Relaxed surfaces of NaLi5Nb2Si8O24 (P1)

Miller indices refer to the conventional cell with roughly a = 5.3 Å, b = 9.0 Å, c = 9.5 Å, alpha = 91.0°, beta = 91.4°, gamma = 90.0°. A slab's termination, or an adsorbate's site, needn't be the most stable one. Unless it was free, the lattice is the bulk crystal's, which may come from another functional.

A (001) slab (10 Li, 2 Na, 4 Nb, 48 O and 16 Si atoms), relaxed in r2SCAN with the first 34 atoms held:
80
Lattice="5.2703 0 0 0.021 9.0525 0 0 0 31.4008" pbc="T T F"
O 3.08 1.587 12.275
O 0.34 3.046 12.305
O 3.101 4.458 12.269
O 0.415 6.04 12.318
O 2.953 7.49 12.32
O 0.481 8.887 12.558
Si 3.041 1.529 13.863
Si 0.405 3.014 13.911
Si 0.39 6.019 13.908
Si 3.001 7.502 13.923
O 4.46 2.082 14.499
O 1.765 2.327 14.472
O 4.403 6.896 14.503
Li 0.046 9.036 14.469
O 3.026 9.051 14.455
O 0.254 4.514 14.554
O 1.717 6.736 14.552
Na 4.554 4.56 16.847
O 4.646 0.029 17.295
O 3.276 2.302 17.291
O 0.585 2.38 17.336
O 0.545 6.705 17.331
O 2.005 4.568 17.368
O 3.237 6.842 17.385
Si 4.58 1.533 17.929
Si 1.958 3.024 17.917
Si 4.576 7.587 17.931
Si 1.917 6.091 17.977
O 4.489 4.431 19.392
O 4.542 1.549 19.523
O 2.005 3.007 19.52
O 4.629 7.607 19.545
O 1.866 6.143 19.568
O 1.841 9.006 19.626
Na 4.759 4.553 7.639
O 3.478 2.346 7.838
O 4.739 0.017 7.881
O 0.777 2.332 7.888
O 2.115 4.552 7.923
O 0.756 6.737 7.874
O 3.46 6.753 7.934
Si 4.75 1.518 8.491
Si 2.131 3.005 8.481
Si 2.1 6.082 8.541
Si 4.758 7.576 8.493
O 4.669 4.421 9.966
O 4.712 1.548 10.085
O 2.182 2.993 10.08
O 2.049 6.13 10.127
O 4.808 7.577 10.105
O 2.008 8.993 10.185
Li 3.782 0.126 11.135
Li 1.277 1.581 11.184
Nb 3.911 3.296 11.18
Li 1.298 4.641 11.236
Li 3.865 6.078 11.212
Nb 1.217 7.81 11.273
Li 3.621 0.146 20.594
Li 1.098 1.595 20.636
Nb 3.739 3.315 20.613
Li 1.126 4.661 20.695
Li 3.686 6.095 20.661
Nb 1.042 7.826 20.706
O 2.891 1.612 21.72
O 2.922 4.48 21.699
O 0.153 3.05 21.756
O 0.242 6.083 21.771
O 2.765 7.511 21.771
O 0.284 8.936 21.952
Si 2.854 1.555 23.31
Si 0.215 3.042 23.371
Si 0.21 6.042 23.371
Si 2.821 7.521 23.377
Li 5.114 0.033 23.797
O 2.908 0.02 23.896
O 1.523 2.246 23.926
O 4.234 2.16 23.957
O 0.185 4.539 23.972
O 1.489 6.853 24.015
O 4.192 6.873 23.953

A (100) slab (15 Li, 3 Na, 6 Nb, 72 O and 24 Si atoms), relaxed in r2SCAN with the first 47 atoms held:
120
Lattice="9.0525 0 0 0.0049 9.4383 0 0 0 29.8229" pbc="T T F"
O 4.58 1.305 11.831
Si 3.036 1.854 11.798
Si 6.103 1.916 11.751
O 3.019 3.457 11.874
O 7.509 5.679 12.679
O 1.607 5.632 12.819
O 4.477 5.626 12.833
Si 1.548 7.22 12.81
Si 7.521 7.28 12.757
O 0.017 7.813 12.788
O 2.317 1.204 13.105
O 6.856 1.3 13.058
Li 0.152 4.478 13.508
Nb 3.325 4.505 13.625
Li 6.101 4.545 13.567
O 2.104 7.83 14.238
O 6.919 7.835 14.171
Na 4.578 0.737 14.37
Si 1.551 1.818 14.423
Si 7.605 1.821 14.405
O 4.449 3.283 14.352
O 1.566 3.414 14.414
O 0.047 1.184 14.481
O 7.625 3.434 14.488
Li 0.008 7.784 15.079
O 3.071 5.616 15.347
O 4.539 7.865 15.298
O 6.065 5.626 15.415
Si 3.04 7.219 15.441
Si 6.045 7.217 15.419
O 8.912 5.866 15.479
O 6.725 1.198 15.635
O 2.401 1.202 15.686
Nb 7.841 4.557 16.192
Li 1.616 4.471 16.266
Li 4.669 4.52 16.282
O 2.356 7.755 16.813
O 6.764 7.837 16.756
Si 6.115 1.819 17.02
O 6.167 3.411 16.999
O 9.03 3.469 16.967
O 4.592 1.208 17.1
Si 3.048 1.758 17.067
O 3.031 3.36 17.143
O 7.521 5.583 17.949
Si 7.533 7.184 18.027
Si 1.561 7.123 18.08
O 4.062 3.688 6.5
Na 4.634 1.383 6.944
O 7.218 5.436 7.406
O 0.022 7.46 7.355
O 2.029 5.637 7.559
O 6.68 1.705 7.716
Li 6.038 3.915 7.675
O 2.574 1.917 7.93
Nb 3.158 3.969 7.99
Li 8.835 4.345 8.104
Si 7.791 6.716 8.088
Si 1.16 6.746 8.294
O 6.858 7.844 8.82
Si 7.499 1.823 9.033
O 0.038 1.246 9.085
Si 1.502 2.009 9.132
O 4.547 3.819 9.108
O 1.998 7.91 9.096
O 1.343 3.607 9.195
O 7.626 3.466 9.325
O 8.941 6.096 9.305
O 4.52 7.985 10.092
O 2.977 5.758 10.189
Si 6.048 7.455 10.185
O 6.184 5.855 10.286
Si 3.051 7.318 10.255
O 6.819 1.299 10.437
Li 0.98 9.169 10.435
O 2.173 1.325 10.504
Li 4.484 4.759 10.802
Nb 7.604 4.55 10.9
Li 1.712 4.552 10.951
O 6.787 8.033 11.52
O 9.036 3.824 11.644
O 2.309 7.972 11.583
O 6.167 3.524 11.73
O 1.674 5.512 18.049
O 0.036 7.676 17.991
O 4.515 5.218 18.164
O 2.362 1 18.339
O 6.891 1.16 18.273
Li 0.003 4.279 18.917
Nb 3.086 4.503 18.926
Li 6.248 4.476 18.868
Na 4.77 9.365 19.205
O 6.654 7.708 19.31
O 2.331 7.697 19.398
O 1.677 3.179 19.526
Si 7.618 1.721 19.634
O 0.042 1.045 19.717
Si 1.561 1.581 19.65
O 7.612 3.303 19.759
O 9 5.456 20.38
O 4.453 2.866 20.538
O 3.115 5.501 20.538
O 5.886 5.421 20.558
Si 6.038 7.023 20.693
O 6.617 1.133 20.809
Si 2.934 7.13 20.838
O 4.525 7.694 20.87
O 2.374 1.171 21.004
Si 5.724 2.25 21.59
Nb 7.758 4.996 21.577
Li 4.465 4.626 21.713
Si 3.313 2.278 21.767
O 7.163 7.044 21.857
O 2.006 7.236 22.088
O 6.509 3.447 22.269
Li 0.137 7.223 22.422
O 4.58 1.513 22.503
O 2.755 3.553 22.464
Li 1.625 5.062 22.481
O 8.797 5.24 23.009

A (100) slab (20 Li, 4 Na, 8 Nb, 96 O and 32 Si atoms), relaxed in r2SCAN with the first 52 atoms held:
160
Lattice="9.0525 0 0 0.0049 9.4383 0 0 0 35.0922" pbc="T T F"
Na 4.578 0.737 14.37
Si 1.551 1.818 14.423
Si 7.605 1.821 14.405
O 1.566 3.414 14.414
O 0.047 1.184 14.481
O 7.625 3.434 14.488
Li 0.008 7.784 15.079
O 3.071 5.616 15.347
O 4.539 7.865 15.298
O 6.065 5.626 15.415
Si 3.04 7.219 15.441
Si 6.045 7.217 15.419
O 8.912 5.866 15.479
O 6.725 1.198 15.635
O 2.401 1.202 15.686
Nb 7.841 4.557 16.192
Li 1.616 4.471 16.266
Li 4.669 4.52 16.282
O 2.356 7.755 16.813
O 6.764 7.837 16.756
Si 6.115 1.819 17.02
O 6.167 3.411 16.999
O 9.03 3.469 16.967
O 4.592 1.208 17.1
Si 3.048 1.758 17.067
O 3.031 3.36 17.143
O 7.521 5.583 17.949
Si 7.533 7.184 18.027
O 1.619 5.535 18.089
O 4.489 5.529 18.103
Si 1.561 7.123 18.08
O 0.03 7.716 18.057
O 6.869 1.203 18.328
O 2.329 1.108 18.375
Li 0.164 4.382 18.778
Li 6.113 4.449 18.836
Nb 3.337 4.409 18.894
O 6.931 7.739 19.44
O 2.117 7.734 19.508
Na 4.59 0.641 19.639
O 4.461 3.186 19.621
Si 1.564 1.722 19.693
Si 7.617 1.725 19.674
O 1.579 3.317 19.683
O 0.06 1.087 19.75
O 7.637 3.337 19.757
Li 0.02 7.687 20.348
O 3.084 5.519 20.616
O 4.551 7.769 20.567
O 6.078 5.53 20.684
Si 3.052 7.123 20.711
Si 6.057 7.12 20.688
O 3.894 3.561 6.295
Na 4.646 1.347 6.853
O 0.073 7.455 7.319
O 7.28 5.405 7.394
O 2.111 5.651 7.524
O 6.677 1.688 7.686
Li 6.15 3.892 7.731
Nb 3.121 3.909 7.829
O 2.59 1.838 7.91
Si 7.86 6.688 8.067
Li 8.837 4.33 8.171
Si 1.215 6.741 8.263
O 6.905 7.791 8.815
O 4.554 3.872 8.907
O 0.045 1.203 9.038
Si 7.51 1.771 8.997
Si 1.506 1.97 9.091
O 1.35 3.571 9.119
O 2.032 7.9 9.097
O 7.623 3.405 9.337
O 9.017 6.081 9.255
O 4.548 7.939 10.066
O 2.971 5.753 10.247
Si 6.071 7.401 10.162
O 6.204 5.798 10.281
Si 3.067 7.307 10.272
O 6.833 1.151 10.379
Li 0.983 9.128 10.384
O 2.136 1.307 10.493
Li 4.455 4.689 10.66
Li 1.689 4.533 10.895
Nb 7.536 4.443 10.965
O 6.764 8.029 11.507
O 9.044 3.804 11.646
O 2.348 8.006 11.599
Si 6.095 1.703 11.694
O 6.151 3.346 11.689
O 4.542 1.226 11.784
Si 3.011 1.821 11.777
O 3.045 3.423 11.839
O 7.553 5.717 12.605
Si 7.53 7.316 12.741
O 1.642 5.693 12.826
Si 1.568 7.276 12.834
O 0.029 7.855 12.765
O 4.526 5.626 12.866
O 2.319 1.196 13.113
O 6.841 1.259 13.07
Li 0.181 4.576 13.499
Nb 3.336 4.512 13.589
Li 6.058 4.584 13.699
O 6.935 7.824 14.173
O 4.46 3.296 14.334
O 2.092 7.868 14.27
O 8.94 5.746 20.722
O 2.434 1.113 20.942
O 6.715 1.055 20.852
Li 1.587 4.342 21.41
Nb 7.867 4.47 21.505
Li 4.726 4.324 21.599
O 6.795 7.745 22.004
O 2.339 7.692 22.06
O 6.228 3.249 22.241
O 0.047 3.403 22.225
Si 3.071 1.63 22.346
Si 6.17 1.659 22.268
O 4.623 1.089 22.385
O 3.057 3.229 22.469
O 7.561 5.532 23.232
Si 7.511 7.141 23.343
O 1.641 5.6 23.389
Si 1.561 7.244 23.421
O 0.006 7.704 23.375
O 6.96 0.946 23.492
O 4.544 5.113 23.462
O 2.358 0.899 23.612
Nb 3.016 4.505 24.128
Li 6.243 4.395 24.231
Li 8.999 4.194 24.319
O 6.6 7.616 24.607
Na 4.781 9.36 24.579
O 2.374 7.767 24.719
Si 7.639 1.598 24.848
O 1.741 3.119 24.807
Si 1.617 1.519 24.945
O 7.534 3.161 24.856
O 0.095 0.996 25.031
O 3.103 5.492 25.778
O 4.582 2.828 25.874
O 0.04 5.083 25.993
O 5.916 5.367 25.992
Si 6.048 6.977 26.038
O 6.656 1.033 26.06
Si 2.948 7.106 26.143
O 4.539 7.65 26.219
O 2.498 1.116 26.261
Si 5.84 2.188 26.878
Li 4.356 4.589 26.924
Si 3.42 2.23 27.051
Nb 7.739 5.017 27.153
O 7.21 7.079 27.16
O 1.996 7.199 27.374
Li 1.545 4.973 27.498
O 6.726 3.307 27.593
O 2.788 3.5 27.7
O 4.684 1.487 27.824
Li 0.215 7.259 27.979
O 8.726 5.403 28.581

A (011) slab (10 Li, 2 Na, 4 Nb, 48 O and 16 Si atoms), relaxed in r2SCAN with the first 39 atoms held:
80
Lattice="5.2703 0 0 0.1939 13.073 0 0 0 29.3928" pbc="T T F"
O 4.735 4.736 11.74
Si 2.152 6.917 11.693
O 1.911 11.914 12.044
Na 4.748 8.752 12.061
O 4.597 12.061 12.127
O 0.481 1.77 12.217
Si 3.195 12.899 12.161
O 2.199 8.382 12.428
Li 1.298 3.98 12.528
O 2.199 5.748 12.791
O 3.101 3.187 13.287
Li 0.046 0.494 13.646
O 3.026 0.514 13.648
O 4.683 6.826 13.73
Nb 3.931 5.177 13.756
Si 2.111 8.996 13.949
O 0.739 9.887 13.944
O 3.431 9.943 14.081
Si 3.063 2.001 14.343
O 0.361 4.175 14.36
Li 1.32 6.057 14.766
Si 4.77 10.064 14.997
O 2.06 7.883 15.088
O 4.481 1.924 15.183
O 1.786 2.114 15.341
Si 0.426 2.994 15.448
O 3.122 5.178 15.355
O 4.861 11.558 15.636
Li 3.879 7.07 15.787
O 4.823 8.914 16.128
O 0.436 6.238 16.53
O 0.275 3.567 16.976
Nb 1.237 8.227 17.081
O 2.035 9.824 17.194
Si 4.795 12.142 17.16
O 3.297 0.061 17.273
O 0.606 0.082 17.361
Si 0.411 5.076 17.615
O 2.974 7.24 17.579
O 0.881 3.636 7.595
O 3.468 3.593 7.629
Si 2.163 3.001 8.371
O 2.082 1.407 8.522
Si 4.819 3.784 8.478
Li 3.744 0.711 9.2
O 4.79 5.24 9.16
O 4.8 2.541 9.584
O 2.032 3.369 10.016
O 0.539 12.938 10.047
Nb 1.063 1.601 10.479
Si 4.775 5.891 10.625
O 0.386 10.178 10.592
O 0.8 6.852 10.827
O 3.481 6.876 10.768
O 2.927 0.965 11.025
Si 0.56 11.617 11.1
Li 3.798 2.985 11.369
Li 3.787 9.427 17.939
Si 1.995 0.348 18.239
O 4.769 10.976 18.243
O 1.713 5.092 18.581
Si 3.01 6.026 18.637
O 4.43 5.225 18.666
O 2.021 1.753 18.914
Na 4.672 1.773 18.879
Li 1.298 10.663 18.857
O 0.631 8.179 19.056
O 2.308 12.149 19.322
O 3.201 9.376 19.715
O 3.06 6.619 20.141
Nb 3.936 11.516 20.325
O 4.942 12.992 20.439
Li 4.934 6.101 20.499
Si 3.15 8.163 20.727
Si 0.56 8.789 20.662
O 0.401 10.362 20.673
Li 1.353 12.178 21.108
O 4.616 7.975 21.427
O 1.796 8.252 21.587
O 3.021 11.419 21.831

A (010) slab (10 Li, 2 Na, 4 Nb, 48 O and 16 Si atoms), relaxed in r2SCAN with the first 45 atoms held:
80
Lattice="5.2703 0 0 0.1729 9.4367 0 0 0 32.9865" pbc="T T F"
Si 3.235 2.057 11.972
O 3.274 3.645 12.031
Li 1.471 4.742 12.033
O 4.908 5.834 11.988
Si 4.947 7.429 11.974
O 4.653 1.421 12.525
O 3.642 8.066 12.743
O 1.959 1.448 12.77
O 0.952 8.021 12.821
O 2.372 5.836 13.447
Si 0.599 2.009 13.457
O 0.534 3.614 13.49
Si 2.325 7.44 13.465
Nb 4.104 4.756 13.748
O 3.294 3.649 14.902
O 4.856 5.964 14.871
O 0.447 1.365 14.956
O 2.372 7.988 15.009
Na 4.92 8.509 15.001
Li 1.493 4.691 15.086
Si 0.584 2.011 16.462
O 0.609 3.6 16.484
Li 4.051 4.715 16.524
Si 2.284 7.378 16.531
O 2.233 5.786 16.583
O 0.912 8.024 17.146
O 1.911 1.365 17.178
O 4.597 1.414 17.339
O 3.604 7.969 17.283
Si 3.195 1.994 17.944
O 3.147 3.597 17.934
O 4.996 5.809 18.047
Si 4.943 7.422 18.028
Nb 1.41 4.654 18.259
O 0.675 3.358 19.331
O 2.208 5.727 19.446
Li 0.24 1.448 19.478
O 3.22 1.461 19.493
O 5.034 8.058 19.523
Li 4.001 4.782 19.628
Si 3.256 2.052 21.025
O 4.929 5.829 21.041
Si 4.968 7.424 21.027
O 3.295 3.64 21.084
Li 1.492 4.737 21.086
O 0.717 3.283 7.261
O 2.112 5.671 7.289
Si 0.668 1.743 7.599
O 2.054 1.11 8.108
O 3.819 7.731 8.142
Si 2.474 6.85 8.311
O 4.682 1.19 8.444
O 1.225 7.913 8.356
O 3.19 3.43 8.795
Nb 1.406 4.442 8.765
Si 3.259 1.85 8.941
Si 5.131 7.342 9.004
O 5.183 5.715 9.075
O 2.466 5.936 9.719
O 0.788 3.303 10.101
Li 4.067 4.783 10.44
O 3.049 1.39 10.486
O 5.013 8.037 10.475
Li 0.74 1.409 10.739
O 4.7 1.44 21.48
O 3.664 8.081 21.749
O 1.977 1.495 21.821
O 0.996 8.011 21.839
O 2.415 5.839 22.321
Si 2.372 7.458 22.541
Si 0.582 1.886 22.593
O 0.433 3.532 22.678
Nb 4.09 4.746 22.808
Li 1.381 4.873 23.754
O 4.978 6.008 23.817
O 0.405 1.146 23.968
O 2.436 7.694 24.12
Na 5.32 8.456 24.062
O 3.076 4.202 24.19
Li 3.4 6.27 24.895
